Relaxed structures from a DFT study of Zr in place of Hf at the 180° domain wall on (100) in polar orthorhombic (Pca21) HfO2

They can include metastable forms and reference structures, such as a clean host or a free molecule. Learned potentials proposed many of the starting structures, and made any amorphous part.

The defect with the wall at one place (Hf63O128Zr), relaxed in r2SCAN+rVV10:
192
Lattice="5.0433 5.0175 0 -5.0433 5.0175 0 0.0001 -0.3324 41.897" pbc="T T T"
O -1.269 3.901 0.117
O 3.775 3.901 0.116
O -3.83 6.085 0.503
O 1.212 6.085 0.503
Hf -0.205 2.417 1.141
Hf -0.205 7.434 1.14
Hf -2.685 4.732 1.478
Hf 2.359 4.732 1.478
O -1.02 5.821 2.095
O 4.023 5.821 2.095
O 1.083 3.365 2.496
O 1.083 8.382 2.496
O -1.448 3.392 2.726
O -1.448 8.41 2.726
O -3.471 5.742 3.203
O 1.572 5.742 3.203
Hf -0.196 4.743 3.762
Hf -0.196 9.761 3.762
Hf 2.336 2.38 4.094
Hf 2.336 7.398 4.094
O -0.914 1.391 4.657
O -0.914 6.408 4.657
O 1.073 3.744 5.131
O 1.073 8.761 5.131
O -1.447 3.748 5.337
O 3.597 3.748 5.337
O -3.42 6.403 5.841
O 1.623 6.403 5.841
Hf -0.192 2.376 6.383
Hf -0.192 7.394 6.383
Hf -2.71 4.714 6.714
Hf 2.334 4.714 6.714
O -0.892 5.696 7.253
O 4.151 5.696 7.253
O 1.081 3.338 7.76
O 1.081 8.355 7.76
O -1.443 3.337 7.954
O -1.443 8.355 7.954
O -3.418 5.689 8.462
O 1.625 5.689 8.462
Hf -0.184 4.692 9.001
Hf -0.184 9.71 9.001
Hf 2.334 2.36 9.333
Hf 2.334 7.377 9.333
O -0.903 1.355 9.874
O -0.903 6.372 9.873
O 1.074 3.711 10.378
O 1.074 8.729 10.378
O -1.443 3.706 10.586
O 3.6 3.706 10.586
O -3.43 6.362 11.058
O 1.613 6.362 11.058
Hf -0.187 2.322 11.622
Hf -0.187 7.34 11.622
Hf -2.718 4.688 11.953
Hf 2.325 4.688 11.953
O -0.945 5.68 12.52
O 4.098 5.68 12.52
O 1.081 3.314 12.984
O 1.081 8.331 12.984
O -1.438 3.292 13.22
O -1.438 8.31 13.22
O -3.543 5.734 13.619
O 1.5 5.734 13.619
Hf -0.155 4.638 14.242
Hf -0.155 9.655 14.243
Hf 2.33 2.313 14.572
Hf 2.33 7.33 14.572
O -1.316 5.964 15.224
O 3.727 5.964 15.225
O -3.796 3.771 15.597
O 1.247 3.771 15.597
O -1.252 3.503 15.835
O -1.252 8.52 15.835
O 1.31 1.31 16.207
O 1.31 6.327 16.207
Hf -2.334 4.961 16.86
Hf 2.709 4.961 16.86
Hf 0.15 2.636 17.189
Hf 0.15 7.654 17.19
O -1.506 1.542 17.812
O -1.506 6.559 17.811
O -3.61 3.982 18.212
O 1.433 3.982 18.212
O -1.086 3.961 18.446
O 3.957 3.962 18.446
O 0.939 1.595 18.913
O 0.938 6.612 18.913
Hf -2.33 2.586 19.478
Hf 2.713 2.586 19.478
Hf -4.862 4.952 19.81
Hf 0.181 4.952 19.81
O -1.621 5.927 20.371
O 3.422 5.927 20.372
O -3.605 3.568 20.847
O 1.438 3.567 20.848
O -1.079 3.561 21.049
O -1.079 8.579 21.048
O 0.892 0.899 21.562
O 0.893 5.917 21.561
Hf -2.339 4.914 22.098
Hf 2.704 4.914 22.097
Hf 0.178 2.584 22.431
Hf 0.178 7.601 22.431
O -1.637 1.591 22.962
O -1.64 6.61 22.96
O -3.604 3.938 23.481
O 1.439 3.938 23.482
O -1.084 3.942 23.662
O 3.958 3.941 23.662
O 0.874 1.583 24.188
O 0.874 6.599 24.186
Hf -2.34 2.56 24.711
Hf 2.704 2.562 24.711
Hf 0.184 4.898 25.05
Hf -4.865 4.898 25.05
O -1.645 5.876 25.566
O 3.384 5.869 25.572
O -3.61 3.515 26.099
O 1.439 3.518 26.105
O -1.077 3.51 26.27
O -1.081 8.535 26.276
O 0.859 0.848 26.806
O 0.869 5.861 26.813
Zr -2.337 4.88 27.335
Hf 2.701 4.875 27.329
Hf 0.179 2.546 27.671
Hf 0.184 7.566 27.668
O -1.649 1.558 28.188
O -1.642 6.586 28.188
O -3.602 3.894 28.731
O 1.446 3.902 28.726
O -1.074 3.893 28.904
O 3.964 3.908 28.894
O 0.88 1.542 29.422
O 0.871 6.563 29.427
Hf -2.338 2.519 29.949
Hf 2.708 2.527 29.949
Hf -4.857 4.859 30.288
Hf 0.187 4.859 30.289
O -1.648 5.835 30.805
O 3.397 5.834 30.808
O -3.6 3.479 31.341
O 1.443 3.479 31.34
O -1.076 3.481 31.515
O -1.076 8.498 31.512
O 0.881 0.81 32.042
O 0.883 5.827 32.044
Hf -2.338 4.839 32.564
Hf 2.706 4.838 32.566
Hf 0.185 2.506 32.904
Hf 0.186 7.524 32.904
O -1.637 1.514 33.426
O -1.636 6.532 33.425
O -3.596 3.866 33.954
O 1.447 3.865 33.954
O -1.079 3.862 34.135
O 3.965 3.862 34.134
O 0.886 1.508 34.651
O 0.886 6.526 34.651
Hf -2.333 2.487 35.184
Hf 2.71 2.486 35.184
Hf -4.85 4.822 35.516
Hf 0.193 4.822 35.516
O -1.626 5.811 36.053
O 3.417 5.811 36.053
O -3.594 3.449 36.565
O 1.449 3.449 36.565
O -1.071 3.455 36.765
O -1.071 8.472 36.764
O 0.913 0.789 37.242
O 0.913 5.806 37.242
Hf -2.334 4.818 37.804
Hf 2.709 4.818 37.803
Hf 0.198 2.456 38.136
Hf 0.198 7.473 38.136
O -1.572 1.458 38.692
O -1.572 6.475 38.692
O -3.592 3.808 39.172
O 1.451 3.808 39.172
O -1.08 3.834 39.401
O 3.963 3.834 39.4
O 1.022 1.379 39.802
O 1.021 6.396 39.802
Hf -2.357 2.467 40.419
Hf 2.687 2.468 40.419
Hf -4.836 4.782 40.757
Hf 0.207 4.782 40.757
O -1.211 1.114 41.394
O -1.211 6.131 41.394
O 1.271 3.298 41.781
O 1.271 8.316 41.781

The defect with the wall at one place (Hf63O128Zr), relaxed in r2SCAN+rVV10:
192
Lattice="5.0433 5.0175 0 -5.0433 5.0175 0 0.0001 -0.3324 41.897" pbc="T T T"
O -1.278 3.882 0.118
O 3.765 3.882 0.119
O -3.84 6.076 0.489
O 1.203 6.076 0.489
Hf -0.195 2.424 1.142
Hf -0.195 7.441 1.142
Hf -2.679 4.749 1.472
Hf 2.364 4.749 1.472
O -1.024 5.844 2.094
O 4.019 5.844 2.094
O 1.081 3.403 2.494
O 1.081 8.421 2.494
O -1.444 3.424 2.729
O -1.444 8.441 2.729
O -3.468 5.79 3.195
O 1.575 5.791 3.195
Hf -0.2 4.799 3.76
Hf 4.844 4.798 3.76
Hf 2.333 2.433 4.093
Hf 2.333 7.451 4.092
O -0.908 1.458 4.654
O -0.908 6.475 4.654
O 1.076 3.817 5.13
O 1.076 8.834 5.129
O -1.451 3.824 5.332
O 3.593 3.824 5.332
O -3.422 6.484 5.845
O 1.621 6.484 5.843
Hf -0.191 2.471 6.38
Hf -0.189 7.488 6.379
Hf -2.707 4.801 6.715
Hf 2.336 4.8 6.713
O -0.891 5.794 7.246
O 4.152 5.794 7.245
O 1.076 3.446 7.764
O 1.076 8.464 7.762
O -1.444 3.443 7.944
O -1.444 8.46 7.945
O -3.402 5.802 8.474
O 1.64 5.801 8.47
Hf -0.19 4.824 8.995
Hf 4.853 4.824 8.993
Hf 2.332 2.49 9.333
Hf 2.336 7.499 9.333
O -0.876 1.507 9.859
O -0.884 6.523 9.864
O 1.077 3.87 10.387
O 1.072 8.873 10.378
O -1.444 3.858 10.553
O 3.595 3.865 10.558
O -3.405 6.549 11.096
O 1.646 6.538 11.095
Hf -0.187 2.512 11.616
Hf -0.183 7.527 11.612
Zr -2.709 4.844 11.949
Hf 2.339 4.838 11.955
O -0.872 0.806 12.471
O -0.861 5.827 12.478
O 1.077 3.481 13.008
O 1.073 8.492 13.016
O -1.437 3.476 13.183
O 3.6 3.479 13.177
O -3.398 5.838 13.722
O 1.659 5.831 13.716
Hf -0.182 4.861 14.234
Hf 4.856 4.86 14.234
Hf 2.337 2.526 14.574
Hf 2.337 7.542 14.574
O -0.871 1.549 15.095
O -0.871 6.567 15.092
O -3.963 3.906 15.627
O 1.081 3.904 15.627
O -1.444 3.904 15.795
O 3.599 3.904 15.795
O 1.648 1.56 16.334
O 1.645 6.576 16.332
Hf -0.182 2.546 16.85
Hf -0.182 7.564 16.849
Hf -2.704 4.877 17.189
Hf 2.339 4.876 17.19
O -0.877 0.848 17.709
O -0.876 5.865 17.708
O 1.077 3.518 18.244
O 1.077 8.535 18.243
O -1.441 3.519 18.414
O 3.602 3.519 18.414
O -3.395 5.872 18.944
O 1.648 5.873 18.944
Hf -0.185 4.899 19.466
Hf 4.858 4.899 19.466
Hf -2.708 2.56 19.805
Hf 2.336 2.56 19.804
O -0.877 1.583 20.329
O -0.878 6.601 20.329
O -3.963 3.941 20.855
O 1.081 3.942 20.855
O -1.443 3.939 21.034
O 3.6 3.939 21.034
O 1.635 1.592 21.554
O 1.634 6.609 21.554
Hf -0.182 2.584 22.085
Hf -0.182 7.602 22.085
Hf -2.709 4.914 22.418
Hf 2.334 4.914 22.418
O -0.897 0.9 22.954
O -0.898 5.918 22.954
O 1.074 3.562 23.467
O 1.074 8.579 23.467
O -1.443 3.568 23.668
O 3.6 3.568 23.668
O -3.428 5.927 24.144
O 1.616 5.927 24.144
Hf -0.187 4.952 24.705
Hf 4.856 4.952 24.705
Hf -2.719 2.587 25.037
Hf 2.324 2.587 25.037
O -0.945 1.595 25.602
O -0.945 6.613 25.602
O -3.963 3.962 26.069
O 1.08 3.962 26.069
O -1.439 3.982 26.303
O 3.604 3.982 26.303
O 1.5 1.542 26.703
O 1.5 6.56 26.703
Hf -0.156 2.636 27.325
Hf -0.156 7.654 27.325
Hf -2.715 4.962 27.655
Hf 2.328 4.962 27.654
O -1.317 1.309 28.307
O -1.317 6.327 28.307
O 1.244 3.504 28.679
O 1.244 8.521 28.679
O -1.255 3.771 28.918
O 3.788 3.771 28.918
O -3.735 5.965 29.288
O 1.308 5.965 29.288
Hf -2.338 2.314 29.941
Hf -2.338 7.331 29.941
Hf -4.897 4.639 30.27
Hf 0.147 4.639 30.27
O -1.506 5.737 30.895
O 3.537 5.736 30.895
O 1.429 3.293 31.291
O 1.429 8.311 31.29
O -1.091 3.317 31.531
O -1.09 8.334 31.531
O -4.103 5.683 31.989
O 0.94 5.683 31.989
Hf -2.334 4.69 32.56
Hf 2.709 4.69 32.56
Hf 0.178 2.321 32.889
Hf 0.178 7.339 32.889
O -1.616 6.359 33.459
O 3.427 6.359 33.459
O -3.611 3.705 33.922
O 1.432 3.705 33.922
O -1.086 3.709 34.14
O 3.958 3.709 34.14
O 0.903 1.351 34.63
O 0.903 6.368 34.63
Hf -2.345 2.361 35.183
Hf -2.344 7.379 35.183
Hf -4.866 4.692 35.508
Hf 0.177 4.692 35.508
O -1.619 5.702 36.061
O 3.424 5.702 36.061
O -3.607 3.344 36.552
O 1.436 3.344 36.552
O -1.089 3.348 36.77
O -1.089 8.365 36.77
O 0.905 0.695 37.233
O 0.905 5.712 37.233
Hf -2.344 4.732 37.803
Hf 2.699 4.732 37.803
Hf 0.187 2.363 38.132
Hf 0.187 7.381 38.132
O -1.582 1.371 38.703
O -1.582 6.389 38.703
O -3.612 3.736 39.161
O 1.431 3.737 39.161
O -1.093 3.76 39.402
O 3.95 3.76 39.402
O 1.016 1.316 39.797
O 1.015 6.334 39.797
Hf -2.375 2.414 40.422
Hf 2.668 2.414 40.422
Hf -4.86 4.739 40.751
Hf 0.183 4.739 40.751
O -1.213 1.089 41.405
O -1.213 6.106 41.405
O 1.266 3.282 41.775
O 1.266 8.299 41.775

The defect with the wall at one place (Hf63O128Zr), relaxed in r2SCAN+rVV10:
192
Lattice="5.0433 5.0175 0 -5.0433 5.0175 0 0.0001 -0.3324 41.897" pbc="T T T"
O -1.269 3.901 0.116
O 3.774 3.901 0.116
O -3.831 6.085 0.502
O 1.212 6.085 0.502
Hf -0.205 2.417 1.14
Hf -0.206 7.434 1.14
Hf -2.685 4.732 1.478
Hf 2.358 4.732 1.478
O -1.021 5.821 2.095
O 4.022 5.821 2.095
O 1.082 3.365 2.495
O 1.082 8.383 2.495
O -1.449 3.392 2.726
O -1.449 8.41 2.726
O -3.472 5.743 3.202
O 1.571 5.742 3.203
Hf -0.197 4.744 3.762
Hf -0.197 9.761 3.762
Hf 2.335 2.381 4.093
Hf 2.335 7.398 4.093
O -0.915 1.391 4.656
O -0.915 6.408 4.656
O 1.072 3.744 5.13
O 1.072 8.761 5.13
O -1.448 3.748 5.336
O 3.596 3.748 5.336
O -3.421 6.403 5.84
O 1.622 6.403 5.84
Hf -0.192 2.376 6.383
Hf -0.192 7.394 6.383
Hf -2.711 4.715 6.713
Hf 2.333 4.714 6.713
O -0.893 5.696 7.252
O 4.15 5.696 7.252
O 1.08 3.338 7.759
O 1.08 8.356 7.759
O -1.444 3.337 7.953
O -1.444 8.355 7.953
O -3.419 5.69 8.461
O 1.624 5.689 8.461
Hf -0.185 4.693 9
Hf -0.185 9.71 9
Hf 2.333 2.36 9.332
Hf 2.333 7.377 9.332
O -0.904 1.355 9.873
O -0.904 6.372 9.873
O 1.073 3.711 10.377
O 1.073 8.729 10.377
O -1.444 3.706 10.585
O 3.599 3.706 10.585
O -3.432 6.363 11.056
O 1.611 6.363 11.056
Hf -0.188 2.323 11.621
Hf -0.188 7.34 11.621
Hf -2.719 4.689 11.951
Hf 2.324 4.689 11.952
O -0.946 5.68 12.518
O 4.096 5.681 12.518
O 1.08 3.314 12.983
O 1.08 8.332 12.983
O -1.439 3.293 13.219
O -1.439 8.31 13.219
O -3.545 5.734 13.617
O 1.499 5.734 13.618
Hf -0.156 4.638 14.241
Hf -0.156 9.656 14.241
Hf 2.328 2.313 14.57
Hf 2.329 7.331 14.57
O -1.318 5.964 15.222
O 3.725 5.964 15.222
O -3.797 3.771 15.595
O 1.246 3.771 15.595
O -1.253 3.503 15.833
O -1.253 8.521 15.832
O 1.308 1.309 16.204
O 1.309 6.327 16.205
Hf -2.337 4.961 16.858
Hf 2.708 4.961 16.857
Hf 0.149 2.636 17.188
Hf 0.148 7.654 17.187
O -1.506 1.541 17.81
O -1.509 6.561 17.807
O -3.612 3.981 18.209
O 1.432 3.981 18.211
O -1.087 3.963 18.444
O 3.956 3.961 18.443
O 0.938 1.594 18.91
O 0.937 6.61 18.909
Hf -2.332 2.586 19.475
Hf 2.712 2.588 19.475
Hf -4.866 4.951 19.808
Hf 0.183 4.95 19.808
O -1.615 5.932 20.364
O 3.412 5.923 20.368
O -3.611 3.562 20.842
O 1.439 3.566 20.849
O -1.076 3.555 21.044
O -1.079 8.579 21.05
O 0.878 0.9 21.556
O 0.889 5.914 21.564
Zr -2.336 4.918 22.104
Hf 2.704 4.913 22.098
Hf 0.178 2.585 22.435
Hf 0.182 7.603 22.43
O -1.639 1.591 22.964
O -1.632 6.619 22.964
O -3.606 3.928 23.491
O 1.442 3.936 23.486
O -1.076 3.93 23.675
O 3.961 3.945 23.665
O 0.884 1.575 24.185
O 0.875 6.596 24.19
Hf -2.339 2.555 24.718
Hf 2.708 2.563 24.717
Hf -4.858 4.897 25.055
Hf 0.185 4.897 25.057
O -1.648 5.872 25.575
O 3.397 5.871 25.578
O -3.603 3.517 26.108
O 1.441 3.517 26.107
O -1.079 3.517 26.282
O -1.077 8.534 26.279
O 0.877 0.847 26.812
O 0.879 5.864 26.814
Hf -2.339 4.875 27.332
Hf 2.705 4.875 27.334
Hf 0.182 2.545 27.672
Hf 0.183 7.562 27.672
O -1.644 1.556 28.191
O -1.644 6.574 28.19
O -3.598 3.903 28.726
O 1.445 3.903 28.726
O -1.079 3.902 28.896
O 3.964 3.902 28.895
O 0.873 1.548 29.428
O 0.873 6.566 29.428
Hf -2.336 2.523 29.948
Hf 2.708 2.522 29.948
Hf -4.857 4.859 30.288
Hf 0.186 4.859 30.288
O -1.648 5.835 30.807
O 3.396 5.835 30.807
O -3.6 3.479 31.34
O 1.443 3.479 31.34
O -1.076 3.481 31.512
O -1.076 8.498 31.511
O 0.881 0.809 32.043
O 0.881 5.826 32.043
Hf -2.337 4.838 32.564
Hf 2.706 4.838 32.564
Hf 0.186 2.506 32.903
Hf 0.185 7.524 32.903
O -1.637 1.515 33.425
O -1.637 6.533 33.425
O -3.596 3.865 33.954
O 1.447 3.865 33.954
O -1.079 3.862 34.133
O 3.964 3.862 34.133
O 0.885 1.508 34.651
O 0.885 6.526 34.651
Hf -2.334 2.486 35.184
Hf 2.71 2.486 35.184
Hf -4.85 4.821 35.516
Hf 0.193 4.822 35.516
O -1.627 5.811 36.052
O 3.417 5.811 36.052
O -3.595 3.449 36.565
O 1.449 3.449 36.565
O -1.071 3.455 36.764
O -1.071 8.472 36.764
O 0.913 0.788 37.242
O 0.913 5.806 37.242
Hf -2.335 4.818 37.803
Hf 2.708 4.818 37.803
Hf 0.198 2.456 38.136
Hf 0.198 7.473 38.136
O -1.572 1.458 38.692
O -1.572 6.475 38.692
O -3.593 3.808 39.172
O 1.45 3.808 39.172
O -1.081 3.834 39.4
O 3.962 3.834 39.4
O 1.021 1.379 39.802
O 1.021 6.396 39.802
Hf -2.357 2.468 40.419
Hf 2.686 2.468 40.419
Hf -4.837 4.782 40.757
Hf 0.206 4.782 40.757
O -1.212 1.114 41.393
O -1.212 6.131 41.393
O 1.27 3.298 41.78
O 1.27 8.316 41.78

The defect with the wall at one place (Hf63O128Zr), relaxed in r2SCAN+rVV10:
192
Lattice="5.0433 5.0175 0 -5.0433 5.0175 0 0.0001 -0.3324 41.897" pbc="T T T"
O -1.272 3.897 0.118
O 3.771 3.897 0.118
O -3.835 6.09 0.49
O 1.208 6.09 0.49
Hf -0.19 2.438 1.143
Hf -0.19 7.456 1.143
Hf -2.675 4.763 1.473
Hf 2.369 4.763 1.473
O -1.019 5.858 2.095
O 4.024 5.858 2.095
O 1.086 3.417 2.495
O 1.086 8.435 2.495
O -1.439 3.438 2.729
O -1.438 8.456 2.729
O -3.463 5.805 3.195
O 1.58 5.805 3.195
Hf -0.194 4.813 3.761
Hf 4.849 4.813 3.761
Hf 2.338 2.447 4.093
Hf 2.338 7.465 4.093
O -0.904 1.472 4.654
O -0.904 6.489 4.654
O 1.081 3.832 5.129
O 1.081 8.849 5.129
O -1.445 3.837 5.333
O 3.598 3.837 5.333
O -3.418 6.498 5.842
O 1.625 6.498 5.842
Hf -0.185 2.486 6.381
Hf -0.185 7.503 6.38
Hf -2.702 4.816 6.713
Hf 2.341 4.815 6.713
O -0.888 5.811 7.247
O 4.155 5.811 7.246
O 1.081 3.462 7.762
O 1.081 8.479 7.762
O -1.439 3.461 7.948
O -1.439 8.478 7.948
O -3.402 5.819 8.466
O 1.641 5.819 8.466
Hf -0.184 4.841 8.995
Hf 4.859 4.841 8.995
Hf 2.337 2.499 9.333
Hf 2.337 7.516 9.333
O -0.881 1.521 9.861
O -0.881 6.539 9.861
O -3.961 3.879 10.379
O 1.083 3.879 10.38
O -1.441 3.878 10.566
O 3.602 3.878 10.566
O -3.411 6.547 11.081
O 1.632 6.546 11.081
Hf -0.181 2.525 11.615
Hf -0.181 7.542 11.615
Hf -2.707 4.854 11.947
Hf 2.336 4.854 11.948
O -0.898 0.842 12.485
O -0.898 5.859 12.485
O 1.076 3.502 12.995
O 1.075 8.52 12.995
O -1.441 3.509 13.199
O 3.602 3.509 13.199
O -3.427 5.869 13.673
O 1.616 5.869 13.673
Hf -0.185 4.893 14.236
Hf 4.858 4.893 14.236
Hf 2.326 2.527 14.568
Hf 2.326 7.545 14.567
O -0.944 1.535 15.133
O -0.944 6.553 15.131
O -3.962 3.902 15.598
O 1.082 3.902 15.6
O -1.438 3.923 15.834
O 3.606 3.923 15.834
O 1.499 1.482 16.233
O 1.501 6.5 16.232
Hf -0.155 2.578 16.855
Hf -0.154 7.595 16.856
Hf -2.714 4.903 17.186
Hf 2.329 4.902 17.185
O -1.316 1.252 17.839
O -1.319 6.271 17.834
O 1.247 3.443 18.211
O 1.246 8.462 18.209
O -1.252 3.714 18.448
O 3.791 3.714 18.448
O -3.731 5.904 18.823
O 1.308 5.906 18.818
Hf -2.337 2.254 19.472
Hf -2.335 7.274 19.472
Hf 0.152 4.577 19.803
Hf 0.146 9.597 19.803
O -1.497 5.682 20.42
O 3.528 5.671 20.424
O 1.434 3.233 20.829
O 1.426 8.245 20.822
O -1.084 3.249 21.056
O -1.087 8.274 21.064
O -4.118 5.623 21.523
O 0.936 5.617 21.532
Zr -2.329 4.635 22.099
Hf 2.714 4.629 22.095
Hf 0.181 2.266 22.43
Hf 0.185 7.282 22.424
O -1.614 6.316 22.99
O 3.422 6.307 22.989
O -3.608 3.638 23.472
O 1.44 3.646 23.467
O -1.072 3.644 23.677
O -1.078 8.676 23.668
O 0.903 1.29 24.174
O 0.894 6.311 24.179
Hf -2.34 2.298 24.719
Hf -2.337 7.323 24.718
Hf 0.18 4.631 25.053
Hf 0.18 9.647 25.051
O -1.637 5.625 25.58
O 3.408 5.624 25.584
O 1.44 3.276 26.102
O 1.439 8.294 26.102
O -1.085 3.275 26.286
O -1.084 8.292 26.283
O -4.168 5.633 26.806
O 0.876 5.632 26.808
Hf -2.339 4.656 27.331
Hf 2.705 4.655 27.333
Hf 0.181 2.316 27.671
Hf 0.182 7.333 27.671
O -1.649 6.359 28.194
O 3.394 6.358 28.195
O -3.605 3.696 28.721
O 1.438 3.696 28.721
O -1.081 3.696 28.896
O -1.08 8.714 28.895
O 0.876 1.349 29.428
O 0.876 6.367 29.428
Hf -2.342 2.339 29.949
Hf -2.342 7.356 29.948
Hf -4.864 4.669 30.287
Hf 0.179 4.669 30.287
O -1.646 5.659 30.807
O 3.397 5.659 30.807
O 1.441 3.311 31.34
O 1.441 8.329 31.34
O -1.084 3.313 31.514
O -1.084 8.33 31.513
O 0.872 0.649 32.041
O 0.872 5.666 32.041
Hf -2.34 4.692 32.564
Hf 2.703 4.692 32.564
Hf 0.183 2.353 32.903
Hf 0.183 7.37 32.903
O -1.647 1.376 33.427
O -1.647 6.393 33.427
O -3.606 3.734 33.952
O 1.438 3.734 33.952
O -1.082 3.731 34.133
O 3.961 3.731 34.133
O 0.884 1.384 34.651
O 0.884 6.401 34.651
Hf -2.343 2.377 35.183
Hf -2.343 7.395 35.183
Hf -4.86 4.707 35.517
Hf 0.183 4.707 35.517
O -1.628 5.711 36.052
O 3.415 5.71 36.052
O -3.599 3.354 36.565
O 1.444 3.354 36.565
O -1.082 3.361 36.766
O -1.082 8.378 36.766
O 0.902 0.703 37.242
O 0.902 5.72 37.242
Hf -2.339 4.745 37.804
Hf 2.704 4.745 37.804
Hf 0.193 2.38 38.136
Hf 0.193 7.397 38.136
O -1.581 1.388 38.7
O -1.582 6.406 38.7
O -3.606 3.755 39.168
O 1.437 3.755 39.168
O -1.087 3.775 39.401
O 3.957 3.775 39.401
O 1.017 1.335 39.801
O 1.017 6.352 39.801
Hf -2.37 2.43 40.423
Hf 2.673 2.43 40.423
Hf -4.854 4.754 40.754
Hf 0.189 4.754 40.754
O -1.209 1.103 41.405
O -1.209 6.12 41.405
O 1.272 3.296 41.778
O 1.272 8.313 41.778

The defect with the wall at one place (Hf63O128Zr), relaxed in r2SCAN+rVV10:
192
Lattice="5.0433 5.0175 0 -5.0433 5.0175 0 0.0001 -0.3324 41.897" pbc="T T T"
O -1.271 3.899 0.115
O 3.772 3.899 0.115
O -3.833 6.083 0.502
O 1.21 6.083 0.502
Hf -0.207 2.415 1.139
Hf -0.207 7.432 1.139
Hf -2.687 4.729 1.478
Hf 2.356 4.729 1.478
O -1.022 5.818 2.094
O 4.021 5.818 2.094
O 1.079 3.363 2.496
O 1.079 8.38 2.496
O -1.452 3.389 2.724
O -1.452 8.407 2.724
O -3.472 5.74 3.203
O 1.571 5.74 3.203
Hf -0.199 4.741 3.761
Hf -0.199 9.759 3.761
Hf 2.333 2.379 4.093
Hf 2.333 7.396 4.093
O -0.914 1.391 4.654
O -0.914 6.409 4.654
O 1.07 3.743 5.132
O 1.07 8.76 5.132
O -1.45 3.748 5.332
O 3.593 3.748 5.332
O -3.419 6.403 5.843
O 1.624 6.403 5.843
Hf -0.194 2.376 6.381
Hf -0.194 7.393 6.381
Hf -2.711 4.711 6.713
Hf 2.332 4.711 6.713
O -0.887 5.69 7.246
O 4.156 5.69 7.246
O 1.078 3.335 7.762
O 1.078 8.353 7.762
O -1.448 3.333 7.944
O -1.448 8.35 7.944
O -3.409 5.683 8.47
O 1.634 5.683 8.47
Hf -0.187 4.692 8.994
Hf -0.187 9.709 8.994
Hf 2.335 2.359 9.333
Hf 2.335 7.377 9.333
O -0.885 1.369 9.856
O -0.885 6.387 9.855
O 1.074 3.717 10.384
O 1.074 8.734 10.384
O -1.444 3.716 10.561
O 3.599 3.716 10.561
O -3.402 6.379 11.086
O 1.641 6.379 11.086
Hf -0.188 2.337 11.611
Hf -0.188 7.355 11.611
Hf -2.71 4.677 11.949
Hf 2.333 4.677 11.949
O -0.882 5.654 12.474
O 4.161 5.654 12.475
O 1.078 3.296 12.998
O 1.078 8.314 12.998
O -1.445 3.299 13.18
O -1.445 8.316 13.18
O -3.413 5.647 13.698
O 1.631 5.646 13.698
Hf -0.185 4.653 14.23
Hf -0.184 9.67 14.23
Hf 2.333 2.323 14.564
Hf 2.333 7.34 14.564
O -0.9 1.319 15.1
O -0.9 6.337 15.1
O 1.073 3.676 15.612
O 1.072 8.693 15.611
O -1.444 3.669 15.813
O 3.599 3.669 15.814
O -3.429 6.327 16.29
O 1.615 6.327 16.29
Hf -0.188 2.286 16.851
Hf -0.187 7.303 16.852
Hf -2.72 4.651 17.183
Hf 2.324 4.651 17.183
O -0.944 5.641 17.747
O 4.098 5.644 17.749
O 1.08 3.276 18.216
O 1.08 8.293 18.214
O -1.44 3.255 18.45
O -1.439 8.275 18.449
O 1.499 5.695 18.85
O -3.541 5.694 18.85
Hf -0.156 4.601 19.472
Hf -0.156 9.618 19.473
Hf 2.329 2.278 19.801
Hf 2.328 7.291 19.801
O -1.307 5.938 20.449
O 3.726 5.926 20.456
O -3.804 3.725 20.824
O 1.247 3.737 20.829
O -1.25 3.465 21.063
O -1.254 8.484 21.068
O 1.302 1.276 21.426
O 1.313 6.289 21.442
Zr -2.338 4.927 22.097
Hf 2.709 4.922 22.093
Hf 0.149 2.599 22.424
Hf 0.152 7.614 22.419
O -1.503 1.502 23.046
O -1.499 6.527 23.046
O 1.436 3.937 23.446
O -3.613 3.927 23.453
O -1.079 3.912 23.69
O 3.958 3.924 23.681
O 0.951 1.543 24.137
O 0.942 6.564 24.146
Hf -2.329 2.541 24.714
Hf 2.716 2.548 24.714
Hf -4.859 4.908 25.045
Hf 0.184 4.909 25.047
O -1.618 5.886 25.605
O 3.427 5.885 25.608
O -3.603 3.525 26.084
O 1.44 3.524 26.082
O -1.078 3.519 26.288
O -1.076 8.537 26.285
O 0.897 0.86 26.794
O 0.898 5.876 26.797
Hf -2.337 4.872 27.333
Hf 2.707 4.872 27.334
Hf 0.18 2.542 27.667
Hf 0.181 7.559 27.667
O -1.634 1.547 28.2
O -1.634 6.565 28.198
O -3.601 3.896 28.716
O 1.442 3.896 28.716
O -1.082 3.898 28.9
O 3.962 3.898 28.899
O 0.879 1.54 29.422
O 0.879 6.558 29.422
Hf -2.336 2.518 29.948
Hf 2.707 2.518 29.948
Hf -4.859 4.857 30.286
Hf 0.185 4.857 30.286
O -1.645 5.833 30.81
O 3.399 5.833 30.81
O -3.602 3.478 31.336
O 1.441 3.478 31.335
O -1.078 3.478 31.513
O -1.078 8.495 31.512
O 0.882 0.808 32.04
O 0.882 5.825 32.04
Hf -2.339 4.835 32.564
Hf 2.704 4.835 32.564
Hf 0.184 2.503 32.902
Hf 0.184 7.52 32.902
O -1.638 1.511 33.426
O -1.638 6.529 33.426
O -3.599 3.862 33.952
O 1.445 3.862 33.952
O -1.081 3.859 34.134
O 3.962 3.859 34.133
O 0.884 1.505 34.65
O 0.884 6.522 34.65
Hf -2.335 2.483 35.183
Hf 2.708 2.483 35.183
Hf -4.852 4.819 35.515
Hf 0.191 4.819 35.515
O -1.628 5.809 36.052
O 3.415 5.808 36.052
O -3.597 3.446 36.564
O 1.447 3.446 36.564
O -1.073 3.452 36.764
O -1.073 8.469 36.764
O 0.911 0.786 37.242
O 0.911 5.803 37.242
Hf -2.337 4.816 37.803
Hf 2.707 4.816 37.803
Hf 0.196 2.453 38.135
Hf 0.196 7.471 38.135
O -1.574 1.455 38.692
O -1.574 6.473 38.692
O -3.595 3.805 39.172
O 1.448 3.806 39.172
O -1.083 3.832 39.4
O 3.961 3.832 39.4
O 1.019 1.376 39.801
O 1.019 6.394 39.801
Hf -2.359 2.465 40.418
Hf 2.684 2.465 40.418
Hf -4.839 4.78 40.757
Hf 0.204 4.78 40.757
O -1.213 1.112 41.393
O -1.213 6.129 41.393
O 1.268 3.296 41.78
O 1.268 8.313 41.78
